Relaxed point defects in BN (P63mc)

Each is one defect in a periodic cell, named by the atoms that it adds and removes. Nearby atoms may have rearranged, and its site needn't be the most stable one. Unless it was free, the lattice is the bulk crystal's, which may come from another functional.

C in place of one N atom (B140CN139, charge -1), relaxed in r2SCAN+rVV10:
280
Lattice="2.5459 -8.8194 -8.3689 -8.9107 -2.2048 8.3689 -10.1837 0 -8.3689" pbc="T T T"
B -7.637 -8.82 -16.724
C -7.637 -8.82 -15.175
B -7.638 -7.36 -14.655
N -7.639 -7.34 -13.059
B -10.179 -8.823 -12.553
B -7.639 -8.819 -12.558
B -5.098 -8.823 -12.553
B -8.905 -6.617 -12.553
B -6.371 -6.617 -12.553
N -12.729 -8.819 -10.992
N -10.185 -8.818 -10.988
N -7.638 -8.819 -10.984
N -5.091 -8.819 -10.987
N -2.548 -8.819 -10.991
N -11.456 -6.615 -10.993
N -8.912 -6.614 -10.988
N -6.363 -6.614 -10.987
N -10.183 -4.411 -10.993
N -7.637 -4.411 -10.992
B -11.455 -8.085 -10.465
B -8.91 -8.085 -10.466
B -6.366 -8.085 -10.465
B -3.821 -8.085 -10.466
B -1.274 -8.085 -10.466
B -10.183 -5.881 -10.466
B -7.637 -5.882 -10.467
B -5.093 -5.88 -10.467
B -8.91 -3.676 -10.467
N -15.264 -10.284 -8.907
N -12.724 -10.289 -8.893
N -13.998 -8.082 -8.894
N -11.454 -8.085 -8.891
N -8.909 -8.085 -8.889
N -6.365 -8.085 -8.888
N -3.82 -8.084 -8.891
N -1.277 -8.083 -8.894
N -12.727 -5.881 -8.894
N -10.182 -5.881 -8.891
N -7.637 -5.882 -8.891
N -5.093 -5.88 -8.891
N -2.548 -5.878 -8.892
N -11.456 -3.679 -8.894
N -8.909 -3.68 -8.894
N -6.365 -3.675 -8.893
N -10.183 -1.483 -8.908
B -15.273 -8.826 -8.365
B -12.728 -8.82 -8.369
B -10.182 -8.819 -8.368
B -7.638 -8.819 -8.366
B -5.092 -8.819 -8.368
B -2.546 -8.818 -8.369
B 0.005 -8.816 -8.365
B -14 -6.616 -8.37
B -11.455 -6.616 -8.37
B -8.91 -6.616 -8.368
B -6.366 -6.615 -8.368
B -3.82 -6.614 -8.369
B -1.273 -6.614 -8.369
B -12.727 -4.411 -8.37
B -10.183 -4.41 -8.369
B -7.639 -4.411 -8.37
B -5.094 -4.409 -8.37
B -11.45 -2.203 -8.364
B -8.916 -2.204 -8.365
N -15.265 -8.803 -6.808
N -12.726 -8.818 -6.807
N -10.182 -8.819 -6.806
N -7.637 -8.819 -6.805
N -5.094 -8.819 -6.807
N -2.553 -8.819 -6.808
N -0.021 -8.818 -6.808
N -13.999 -6.611 -6.809
N -11.454 -6.616 -6.808
N -8.91 -6.615 -6.807
N -6.365 -6.616 -6.807
N -3.821 -6.613 -6.808
N -1.278 -6.611 -6.808
N -12.731 -4.414 -6.809
N -10.183 -4.414 -6.808
N -7.635 -4.415 -6.809
N -5.093 -4.409 -6.809
N -2.549 -4.408 -6.809
N -11.466 -2.223 -6.808
N -8.901 -2.223 -6.808
N -6.364 -2.205 -6.809
B -14.007 -9.557 -6.287
B -11.457 -9.554 -6.284
B -8.911 -9.554 -6.281
B -6.365 -9.554 -6.279
B -3.82 -9.553 -6.282
B -1.272 -9.549 -6.286
B -15.272 -7.353 -6.287
B 0.004 -7.352 -6.287
B -12.729 -7.35 -6.285
B -10.183 -7.35 -6.283
B -7.639 -7.349 -6.282
B -5.093 -7.349 -6.282
B -2.547 -7.349 -6.284
B -14 -5.146 -6.285
B -11.456 -5.145 -6.285
B -8.911 -5.144 -6.284
B -6.367 -5.145 -6.284
B -3.822 -5.143 -6.284
B -1.274 -5.144 -6.284
B -12.725 -2.941 -6.287
B -10.183 -2.934 -6.287
B -7.643 -2.941 -6.287
B -5.096 -2.938 -6.285
B -11.448 -0.729 -6.286
B -8.92 -0.73 -6.286
N -14.005 -9.555 -4.707
N -11.458 -9.554 -4.708
N -8.913 -9.553 -4.707
N -6.367 -9.553 -4.706
N -3.82 -9.553 -4.707
N -1.275 -9.554 -4.708
N -15.275 -7.348 -4.707
N -12.731 -7.35 -4.709
N -10.185 -7.348 -4.708
N -7.639 -7.347 -4.708
N -5.094 -7.348 -4.708
N -2.547 -7.349 -4.708
N 0.001 -7.35 -4.707
N -14.002 -5.145 -4.708
N -11.457 -5.143 -4.709
N -8.912 -5.143 -4.708
N -6.366 -5.144 -4.708
N -3.82 -5.144 -4.709
N -1.274 -5.144 -4.708
N 1.271 -5.143 -4.708
N -12.731 -2.941 -4.707
N -10.184 -2.937 -4.707
N -7.638 -2.941 -4.707
N -5.094 -2.94 -4.709
N -2.548 -2.94 -4.709
N -11.465 -0.739 -4.69
N -8.904 -0.739 -4.689
N -6.364 -0.735 -4.707
B -12.735 -8.822 -4.187
B -10.186 -8.819 -4.184
B -7.639 -8.817 -4.182
B -5.092 -8.818 -4.183
B -2.544 -8.82 -4.185
B -16.549 -6.617 -4.187
B -14.005 -6.615 -4.186
B -11.459 -6.613 -4.186
B -8.912 -6.612 -4.184
B -6.366 -6.613 -4.184
B -3.819 -6.615 -4.185
B -1.269 -6.617 -4.187
B -15.275 -4.41 -4.186
B -12.73 -4.407 -4.186
B -10.184 -4.404 -4.187
B -7.639 -4.406 -4.185
B -5.093 -4.409 -4.185
B -2.546 -4.41 -4.185
B 0.002 -4.411 -4.185
B -14 -2.203 -4.186
B -11.458 -2.198 -4.184
B -8.911 -2.198 -4.184
B -6.368 -2.203 -4.186
B -3.821 -2.205 -4.185
B -5.096 -0.001 -4.184
N -12.73 -8.819 -2.623
N -10.186 -8.818 -2.624
N -7.639 -8.817 -2.625
N -5.092 -8.817 -2.626
N -14.003 -6.615 -2.623
N -11.457 -6.614 -2.624
N -8.912 -6.613 -2.623
N -6.365 -6.613 -2.623
N -3.818 -6.614 -2.624
N -17.82 -4.411 -2.627
N -15.275 -4.41 -2.624
N -12.73 -4.409 -2.623
N -10.184 -4.409 -2.623
N -7.638 -4.409 -2.623
N -5.092 -4.41 -2.624
N -2.546 -4.411 -2.624
N -16.546 -2.206 -2.626
N -14.002 -2.204 -2.623
N -11.457 -2.206 -2.618
N -8.911 -2.206 -2.618
N -6.366 -2.205 -2.622
N -3.82 -2.205 -2.624
N -1.274 -2.206 -2.626
B -7.641 -10.288 -2.094
B -5.089 -10.288 -2.093
B -11.458 -8.084 -2.098
B -8.911 -8.084 -2.097
B -6.365 -8.085 -2.095
B -3.818 -8.085 -2.097
B -15.276 -5.88 -2.099
B -12.731 -5.879 -2.099
B -10.185 -5.877 -2.099
B -7.638 -5.878 -2.098
B -5.091 -5.88 -2.099
B -2.544 -5.88 -2.099
B -16.549 -3.674 -2.096
B -14.003 -3.674 -2.099
B -11.457 -3.673 -2.098
B -8.911 -3.673 -2.097
B -6.365 -3.674 -2.099
B -3.818 -3.675 -2.099
B -1.272 -3.675 -2.097
B -15.275 -1.47 -2.097
B -12.728 -1.469 -2.097
B -10.184 -1.469 -2.096
B -7.639 -1.469 -2.097
B -5.093 -1.47 -2.098
B -2.545 -1.47 -2.095
N -7.648 -10.283 -0.539
N -8.914 -8.081 -0.525
N -6.364 -8.085 -0.523
N -12.731 -5.879 -0.524
N -10.185 -5.878 -0.524
N -7.637 -5.879 -0.524
N -5.09 -5.88 -0.525
N -16.548 -3.675 -0.524
N -14.002 -3.674 -0.524
N -11.456 -3.674 -0.522
N -8.91 -3.674 -0.521
N -6.364 -3.675 -0.524
N -3.818 -3.675 -0.525
N -12.727 -1.469 -0.522
N -10.183 -1.47 -0.519
N -7.637 -1.47 -0.521
N -5.092 -1.47 -0.524
N -2.545 -1.47 -0.523
B -7.639 -8.825 0.004
B -11.459 -6.613 -0.001
B -8.912 -6.615 0
B -6.364 -6.619 0
B -15.278 -4.408 0
B -12.731 -4.408 -0.001
B -10.184 -4.409 0
B -7.637 -4.41 0
B -5.09 -4.411 -0.001
B -16.552 -2.201 0.004
B -14.002 -2.203 0
B -11.456 -2.204 0.001
B -8.911 -2.204 0.002
B -6.364 -2.204 0
B -3.815 -2.203 0.001
N -7.649 -8.802 1.561
N -8.915 -6.608 1.56
N -6.365 -6.613 1.56
N -12.73 -4.409 1.561
N -10.185 -4.408 1.561
N -7.637 -4.409 1.561
N -5.091 -4.41 1.559
N -16.528 -2.204 1.561
N -13.997 -2.205 1.561
N -11.455 -2.204 1.562
N -8.91 -2.205 1.563
N -6.365 -2.205 1.561
N -3.821 -2.206 1.56
B -7.642 -7.352 2.082
B -11.459 -5.143 2.086
B -8.912 -5.143 2.086
B -6.364 -5.147 2.085
B -15.277 -2.935 2.083
B -12.73 -2.938 2.086
B -10.184 -2.939 2.089
B -7.637 -2.94 2.089
B -5.089 -2.94 2.086
N -8.912 -5.144 3.661
N -6.364 -5.146 3.661
N -12.732 -2.94 3.661
N -10.186 -2.939 3.663
N -7.638 -2.94 3.663
N -5.091 -2.94 3.661
B -10.185 -4.41 4.186
B -7.637 -4.411 4.185
B -11.46 -2.205 4.186
B -8.911 -2.205 4.19
B -6.363 -2.205 4.185
N -11.459 -2.206 5.743
N -8.911 -2.205 5.745
B -8.91 -3.678 6.275

C in place of one N atom (B140CN139, atomic moments summing to 0.8 μB), relaxed in r2SCAN+rVV10:
280
Lattice="2.5459 -8.8194 -8.3689 -8.9107 -2.2048 8.3689 -10.1837 0 -8.3689" pbc="T T T"
C -7.682 -8.799 -15.199
B -7.605 -7.341 -14.631
N -7.629 -7.339 -13.057
B -2.544 -8.818 -12.551
B -10.183 -8.824 -12.548
B -7.646 -8.816 -12.548
B -5.089 -8.814 -12.546
B -8.907 -6.614 -12.548
B -6.363 -6.611 -12.543
N -12.728 -8.82 -10.991
N -10.184 -8.82 -10.986
N -7.637 -8.82 -10.987
N -5.09 -8.818 -10.988
N -2.546 -8.819 -10.992
N -11.455 -6.615 -10.99
N -8.91 -6.614 -10.987
N -6.36 -6.613 -10.983
N -10.182 -4.411 -10.992
N -7.635 -4.41 -10.991
B -11.456 -8.085 -10.464
B -8.911 -8.084 -10.462
B -6.364 -8.083 -10.462
B -3.817 -8.083 -10.464
B -1.272 -8.085 -10.466
B -10.183 -5.88 -10.464
B -7.636 -5.879 -10.463
B -5.09 -5.879 -10.462
B -8.909 -3.676 -10.467
N -15.265 -10.284 -8.911
N -12.727 -10.29 -8.891
N -14 -8.083 -8.893
N -11.455 -8.085 -8.89
N -8.91 -8.084 -8.888
N -6.365 -8.084 -8.888
N -3.82 -8.084 -8.89
N -1.275 -8.084 -8.892
N -12.728 -5.88 -8.892
N -10.183 -5.88 -8.89
N -7.637 -5.879 -8.888
N -5.09 -5.879 -8.888
N -2.546 -5.879 -8.891
N -11.457 -3.678 -8.893
N -8.909 -3.676 -8.892
N -6.364 -3.675 -8.89
N -10.184 -1.482 -8.912
B -15.273 -8.822 -8.367
B -12.729 -8.819 -8.368
B -10.183 -8.819 -8.366
B -7.638 -8.819 -8.366
B -5.092 -8.819 -8.366
B -2.546 -8.819 -8.368
B 0.005 -8.82 -8.367
B -14.001 -6.615 -8.368
B -11.456 -6.615 -8.368
B -8.91 -6.614 -8.366
B -6.364 -6.614 -8.366
B -3.818 -6.614 -8.366
B -1.271 -6.615 -8.368
B -12.729 -4.411 -8.368
B -10.184 -4.41 -8.368
B -7.638 -4.409 -8.368
B -5.091 -4.409 -8.367
B -11.455 -2.205 -8.367
B -8.915 -2.202 -8.373
N -15.261 -8.8 -6.803
N -12.725 -8.818 -6.806
N -10.182 -8.82 -6.805
N -7.637 -8.819 -6.805
N -5.092 -8.819 -6.806
N -2.549 -8.819 -6.808
N -0.014 -8.821 -6.809
N -13.998 -6.609 -6.807
N -11.455 -6.615 -6.806
N -8.91 -6.615 -6.805
N -6.365 -6.613 -6.805
N -3.819 -6.614 -6.806
N -1.272 -6.615 -6.807
N -12.733 -4.417 -6.807
N -10.183 -4.413 -6.806
N -7.64 -4.408 -6.806
N -5.093 -4.409 -6.806
N -2.546 -4.41 -6.807
N -11.47 -2.227 -6.804
N -8.918 -2.204 -6.808
N -6.368 -2.203 -6.806
B -11.455 -9.552 -6.28
B -8.91 -9.554 -6.28
B -6.364 -9.555 -6.281
B -3.818 -9.555 -6.281
B -13.998 -9.546 -6.278
B -2.544 -7.35 -6.281
B 0.008 -7.356 -6.281
B -15.266 -7.343 -6.281
B -12.728 -7.347 -6.281
B -10.183 -7.349 -6.281
B -7.637 -7.35 -6.28
B -5.091 -7.35 -6.281
B -14.001 -5.146 -6.282
B -11.458 -5.146 -6.281
B -8.912 -5.146 -6.28
B -6.364 -5.145 -6.279
B -3.818 -5.145 -6.28
B -1.271 -5.146 -6.281
B -12.732 -2.95 -6.282
B -10.19 -2.944 -6.279
B -7.633 -2.943 -6.277
B -5.09 -2.94 -6.279
B -11.452 -0.762 -6.267
B -8.871 -0.75 -6.252
N -13.999 -9.553 -4.702
N -11.455 -9.554 -4.705
N -8.909 -9.554 -4.706
N -6.363 -9.554 -4.708
N -3.818 -9.555 -4.708
N -1.273 -9.557 -4.705
N -2.543 -7.351 -4.707
N 0.005 -7.352 -4.705
N -15.271 -7.347 -4.704
N -12.728 -7.349 -4.705
N -10.182 -7.35 -4.706
N -7.637 -7.35 -4.707
N -5.09 -7.349 -4.708
N -14.001 -5.145 -4.706
N -11.456 -5.145 -4.705
N -8.91 -5.145 -4.706
N -6.364 -5.145 -4.706
N -3.818 -5.145 -4.707
N -1.271 -5.146 -4.708
N 1.276 -5.143 -4.706
N -12.73 -2.944 -4.704
N -10.184 -2.941 -4.703
N -7.637 -2.94 -4.707
N -5.091 -2.94 -4.706
N -2.545 -2.941 -4.708
N -11.462 -0.746 -4.688
N -8.902 -0.738 -4.699
N -6.363 -0.735 -4.707
B -12.727 -8.818 -4.181
B -10.181 -8.819 -4.183
B -7.635 -8.82 -4.184
B -5.09 -8.819 -4.184
B -2.544 -8.821 -4.183
B -16.546 -6.615 -4.183
B -14.001 -6.614 -4.182
B -11.455 -6.615 -4.183
B -8.909 -6.615 -4.183
B -6.363 -6.616 -4.183
B -3.816 -6.616 -4.183
B -1.269 -6.617 -4.183
B -15.274 -4.411 -4.184
B -12.729 -4.41 -4.182
B -10.184 -4.411 -4.182
B -7.638 -4.412 -4.182
B -5.091 -4.411 -4.183
B -2.544 -4.411 -4.184
B 0.002 -4.411 -4.183
B -14.002 -2.207 -4.183
B -11.46 -2.207 -4.175
B -8.914 -2.209 -4.178
B -6.364 -2.205 -4.182
B -3.817 -2.205 -4.183
N -12.728 -8.818 -2.62
N -10.182 -8.819 -2.622
N -7.637 -8.816 -2.626
N -5.089 -8.816 -2.627
N -14 -6.615 -2.62
N -11.455 -6.615 -2.621
N -8.91 -6.614 -2.622
N -6.364 -6.613 -2.622
N -3.818 -6.614 -2.624
N -17.818 -4.412 -2.628
N -15.274 -4.411 -2.622
N -12.728 -4.411 -2.62
N -10.183 -4.411 -2.62
N -7.638 -4.409 -2.622
N -5.092 -4.409 -2.623
N -2.546 -4.411 -2.624
N -16.545 -2.206 -2.627
N -14.001 -2.206 -2.621
N -11.456 -2.209 -2.615
N -8.91 -2.205 -2.619
N -6.366 -2.204 -2.623
N -3.82 -2.206 -2.623
N -1.275 -2.208 -2.628
B -7.639 -10.289 -2.103
B -5.086 -10.287 -2.102
B -11.454 -8.085 -2.096
B -8.909 -8.085 -2.097
B -6.363 -8.085 -2.098
B -3.817 -8.084 -2.098
B -15.274 -5.88 -2.097
B -12.728 -5.88 -2.096
B -10.183 -5.881 -2.096
B -7.637 -5.88 -2.096
B -5.09 -5.88 -2.097
B -2.544 -5.88 -2.097
B -16.548 -3.675 -2.1
B -14.001 -3.676 -2.097
B -11.457 -3.676 -2.093
B -8.911 -3.676 -2.095
B -6.364 -3.675 -2.096
B -3.818 -3.676 -2.097
B -1.273 -3.676 -2.098
B -15.274 -1.471 -2.098
B -12.729 -1.471 -2.094
B -10.185 -1.471 -2.093
B -7.637 -1.47 -2.095
B -5.091 -1.47 -2.097
B -2.545 -1.471 -2.098
N -7.648 -10.284 -0.541
N -8.911 -8.083 -0.523
N -6.363 -8.085 -0.523
N -12.729 -5.88 -0.521
N -10.184 -5.879 -0.522
N -7.638 -5.88 -0.522
N -5.09 -5.879 -0.522
N -16.548 -3.674 -0.524
N -14.002 -3.675 -0.521
N -11.457 -3.676 -0.519
N -8.911 -3.675 -0.521
N -6.365 -3.675 -0.522
N -3.819 -3.676 -0.523
N -12.729 -1.471 -0.519
N -10.183 -1.47 -0.519
N -7.638 -1.47 -0.521
N -5.092 -1.469 -0.523
N -2.546 -1.472 -0.524
B -7.633 -8.825 0.001
B -11.455 -6.615 0.002
B -8.91 -6.615 0.001
B -6.363 -6.616 0.001
B -15.277 -4.409 -0.001
B -12.729 -4.41 0.002
B -10.184 -4.41 0.003
B -7.637 -4.411 0.001
B -5.091 -4.41 0.001
B -19.085 -2.211 -0.01
B -16.552 -2.202 -0.004
B -14.003 -2.204 0.001
B -11.456 -2.205 0.003
B -8.91 -2.205 0.003
B -6.364 -2.205 0.001
B -3.818 -2.205 0.001
N -7.642 -8.814 1.56
N -8.911 -6.615 1.561
N -6.362 -6.613 1.561
N -12.731 -4.409 1.563
N -10.183 -4.411 1.563
N -7.638 -4.41 1.562
N -5.091 -4.411 1.562
N -16.548 -2.198 1.562
N -14.002 -2.204 1.563
N -11.457 -2.205 1.564
N -8.91 -2.205 1.563
N -6.365 -2.205 1.562
N -3.821 -2.208 1.561
B -7.633 -7.347 2.089
B -11.456 -5.145 2.088
B -8.909 -5.145 2.088
B -6.363 -5.145 2.086
B -15.267 -2.94 2.091
B -12.728 -2.94 2.089
B -10.182 -2.94 2.088
B -7.637 -2.94 2.088
B -5.091 -2.941 2.086
B -3.821 -0.74 2.089
N -8.909 -5.145 3.661
N -6.363 -5.145 3.66
N -12.728 -2.94 3.662
N -10.183 -2.941 3.661
N -7.636 -2.941 3.66
N -5.091 -2.941 3.66
B -10.183 -4.411 4.185
B -7.635 -4.411 4.184
B -11.454 -2.206 4.185
B -8.909 -2.206 4.185
B -6.362 -2.207 4.184
N -11.459 -2.207 5.743
N -8.909 -2.206 5.741
B -8.911 -3.681 6.266
